Relaxed structures from a DFT study of AlH3 adsorbed on Al/Ir-terminated IrAl(110)

They can include metastable forms and reference structures, such as a clean host or a free molecule. Learned potentials proposed many of the starting structures, and made any amorphous part.

A slab (Al33H3Ir32), relaxed in rev-vdW-DF2 with the first 32 atoms held:
68
Lattice="10.4141 0 0 -3.4714 9.8185 0 0 0 22.5" pbc="T T F"
Ir 0.868 1.227 6
Al 3.471 1.227 6
Ir 6.075 1.227 6
Al 8.678 1.227 6
Al 0 3.682 6
Ir 2.603 3.682 6
Al 5.207 3.682 6
Ir 7.81 3.682 6
Ir -0.868 6.136 6
Al 1.736 6.136 6
Ir 4.339 6.136 6
Al 6.943 6.136 6
Al -1.736 8.591 6
Ir 0.868 8.591 6
Al 3.471 8.591 6
Ir 6.075 8.591 6
Al 0 0 8.126
Ir 2.603 0 8.126
Al 5.207 0 8.126
Ir 7.81 0 8.126
Ir -0.868 2.455 8.126
Al 1.736 2.455 8.126
Ir 4.339 2.455 8.126
Al 6.943 2.455 8.126
Al -1.736 4.909 8.126
Ir 0.868 4.909 8.126
Al 3.471 4.909 8.126
Ir 6.075 4.909 8.126
Ir -2.603 7.364 8.126
Al 0 7.364 8.126
Ir 2.603 7.364 8.126
Al 5.207 7.364 8.126
Ir 0.862 1.233 10.197
Ir 6.111 1.203 10.218
Ir 2.601 3.685 10.198
Ir 7.818 3.678 10.193
Ir -0.868 6.137 10.194
Ir 4.33 6.147 10.215
Ir 0.869 8.584 10.198
Ir 6.036 8.608 10.234
Al 3.475 1.229 10.273
Al 8.689 1.241 10.28
Al 0.005 3.692 10.268
Al 5.206 3.678 10.253
Al 1.728 6.126 10.254
Al 6.94 6.142 10.276
Al -1.739 8.598 10.255
Al 3.465 8.577 10.308
Ir 2.578 0.005 12.27
Ir -0.851 2.491 12.274
Ir 4.335 2.482 12.267
Ir 0.872 4.933 12.276
Ir 6.069 4.877 12.257
Ir -2.579 7.391 12.26
Ir 2.575 7.376 12.334
Ir 7.778 0.059 12.427
Al 5.142 0.027 12.467
Al 10.405 0.005 12.476
Al 1.749 2.471 12.514
Al 6.93 2.472 12.52
Al -1.741 4.936 12.495
Al 3.476 4.944 12.54
Al 0.007 7.389 12.561
Al 5.288 7.282 12.661
H 8.127 0.181 14.028
H 5.105 7.42 14.435
Al 3.6 8.279 14.404
H 3.151 8.611 15.887

A slab (Al33H3Ir32), relaxed in rev-vdW-DF2 with the first 32 atoms held:
68
Lattice="10.4141 0 0 -3.4714 9.8185 0 0 0 22.5" pbc="T T F"
Ir 0.868 1.227 6
Al 3.471 1.227 6
Ir 6.075 1.227 6
Al 8.678 1.227 6
Al 0 3.682 6
Ir 2.603 3.682 6
Al 5.207 3.682 6
Ir 7.81 3.682 6
Ir -0.868 6.136 6
Al 1.736 6.136 6
Ir 4.339 6.136 6
Al 6.943 6.136 6
Al -1.736 8.591 6
Ir 0.868 8.591 6
Al 3.471 8.591 6
Ir 6.075 8.591 6
Al 0 0 8.126
Ir 2.603 0 8.126
Al 5.207 0 8.126
Ir 7.81 0 8.126
Ir -0.868 2.455 8.126
Al 1.736 2.455 8.126
Ir 4.339 2.455 8.126
Al 6.943 2.455 8.126
Al -1.736 4.909 8.126
Ir 0.868 4.909 8.126
Al 3.471 4.909 8.126
Ir 6.075 4.909 8.126
Ir -2.603 7.364 8.126
Al 0 7.364 8.126
Ir 2.603 7.364 8.126
Al 5.207 7.364 8.126
Ir 6.081 1.222 10.194
Ir 0.82 1.258 10.237
Ir 7.85 3.648 10.227
Ir 2.559 3.717 10.237
Ir -0.823 6.11 10.227
Ir 4.34 6.134 10.199
Ir 0.875 8.587 10.194
Ir 6.077 8.591 10.199
Al 3.473 1.227 10.268
Al 8.665 1.199 10.281
Al -0.002 3.684 10.295
Al 5.206 3.681 10.261
Al 6.945 6.136 10.269
Al 1.757 6.159 10.281
Al -1.735 8.592 10.261
Al 3.476 8.588 10.26
Ir 4.369 2.451 12.27
Ir 6.076 4.891 12.269
Ir -2.587 7.369 12.27
Ir 2.642 7.393 12.283
Ir -0.854 9.791 12.27
Ir 4.325 9.772 12.283
Al 1.832 2.387 12.409
Al 8.621 4.949 12.403
Al 6.918 2.433 12.475
Ir 9.552 2.4 12.477
Ir 0.921 4.922 12.477
Al 3.522 4.913 12.517
Al 0.012 7.394 12.475
Al 6.956 9.769 12.517
Al 5.202 0.004 12.554
Al 5.24 7.341 12.554
H 8.952 2.297 14.002
H 0.818 5.521 14.003
Al 0.155 3.572 14.371
H 0.153 3.573 15.948

A slab (Al33H3Ir32), relaxed in rev-vdW-DF2 with the first 32 atoms held:
68
Lattice="10.4141 0 0 -3.4714 9.8185 0 0 0 22.5" pbc="T T F"
Ir 0.868 1.227 6
Al 3.471 1.227 6
Ir 6.075 1.227 6
Al 8.678 1.227 6
Al 0 3.682 6
Ir 2.603 3.682 6
Al 5.207 3.682 6
Ir 7.81 3.682 6
Ir -0.868 6.136 6
Al 1.736 6.136 6
Ir 4.339 6.136 6
Al 6.943 6.136 6
Al -1.736 8.591 6
Ir 0.868 8.591 6
Al 3.471 8.591 6
Ir 6.075 8.591 6
Al 0 0 8.126
Ir 2.603 0 8.126
Al 5.207 0 8.126
Ir 7.81 0 8.126
Ir -0.868 2.455 8.126
Al 1.736 2.455 8.126
Ir 4.339 2.455 8.126
Al 6.943 2.455 8.126
Al -1.736 4.909 8.126
Ir 0.868 4.909 8.126
Al 3.471 4.909 8.126
Ir 6.075 4.909 8.126
Ir -2.603 7.364 8.126
Al 0 7.364 8.126
Ir 2.603 7.364 8.126
Al 5.207 7.364 8.126
Ir 6.114 1.194 10.227
Ir 0.824 1.262 10.237
Ir 2.605 3.679 10.199
Ir 7.856 3.656 10.227
Ir -0.861 6.132 10.194
Ir 4.342 6.136 10.199
Ir 0.874 8.586 10.194
Ir 6.028 8.621 10.238
Al 3.47 1.226 10.261
Al 8.676 1.228 10.296
Al 0.022 3.704 10.282
Al 5.209 3.681 10.27
Al 1.741 6.133 10.259
Al 6.944 6.138 10.261
Al -1.735 8.59 10.27
Al 3.458 8.563 10.282
Ir 4.34 2.434 12.27
Ir 0.909 4.939 12.283
Ir 6.095 4.915 12.27
Ir -2.591 7.335 12.271
Ir 2.589 7.315 12.283
Ir -0.836 9.816 12.271
Al 6.885 2.495 12.402
Al -3.374 9.75 12.409
Ir -0.814 2.467 12.476
Al 1.786 2.459 12.518
Al -1.722 4.939 12.475
Al 5.22 7.315 12.518
Al 1.712 9.796 12.475
Ir 4.345 9.764 12.477
Al 3.506 4.884 12.553
Al -0.006 7.367 12.554
H -0.931 3.072 13.998
H 3.728 9.672 13.996
Al 8.832 1.12 14.369
H 8.813 1.133 15.946

A slab (Al33H3Ir32), relaxed in rev-vdW-DF2 with the first 32 atoms held:
68
Lattice="10.4141 0 0 -3.4714 9.8185 0 0 0 22.5" pbc="T T F"
Ir 0.868 1.227 6
Al 3.471 1.227 6
Ir 6.075 1.227 6
Al 8.678 1.227 6
Al 0 3.682 6
Ir 2.603 3.682 6
Al 5.207 3.682 6
Ir 7.81 3.682 6
Ir -0.868 6.136 6
Al 1.736 6.136 6
Ir 4.339 6.136 6
Al 6.943 6.136 6
Al -1.736 8.591 6
Ir 0.868 8.591 6
Al 3.471 8.591 6
Ir 6.075 8.591 6
Al 0 0 8.126
Ir 2.603 0 8.126
Al 5.207 0 8.126
Ir 7.81 0 8.126
Ir -0.868 2.455 8.126
Al 1.736 2.455 8.126
Ir 4.339 2.455 8.126
Al 6.943 2.455 8.126
Al -1.736 4.909 8.126
Ir 0.868 4.909 8.126
Al 3.471 4.909 8.126
Ir 6.075 4.909 8.126
Ir -2.603 7.364 8.126
Al 0 7.364 8.126
Ir 2.603 7.364 8.126
Al 5.207 7.364 8.126
Ir 0.869 1.225 10.199
Ir 6.12 1.201 10.227
Ir 2.606 3.682 10.198
Ir 7.817 3.678 10.194
Ir -0.862 6.132 10.194
Ir 4.292 6.167 10.237
Ir 0.907 8.558 10.227
Ir 6.03 8.626 10.237
Al 3.473 1.226 10.27
Al 8.7 1.25 10.282
Al 0.005 3.678 10.259
Al 5.208 3.683 10.261
Al 1.722 6.109 10.281
Al 6.944 6.136 10.269
Al -1.737 8.59 10.26
Al 3.469 8.593 10.295
Ir -0.828 2.484 12.283
Ir 4.357 2.461 12.269
Ir 0.853 4.862 12.282
Ir 6.087 4.881 12.27
Ir -2.572 7.362 12.271
Ir -0.867 9.799 12.269
Al 5.15 0.042 12.402
Al 5.304 7.296 12.41
Al 0.051 0.004 12.518
Ir 7.864 0.011 12.476
Al 6.956 2.485 12.475
Al 3.483 4.861 12.518
Al -0.024 7.342 12.477
Ir 2.608 7.31 12.475
Al 1.769 2.431 12.554
Al 8.673 4.912 12.553
H 7.755 0.61 14.002
H 1.998 7.219 13.997
Al 3.623 8.482 14.37
H 3.615 8.489 15.948
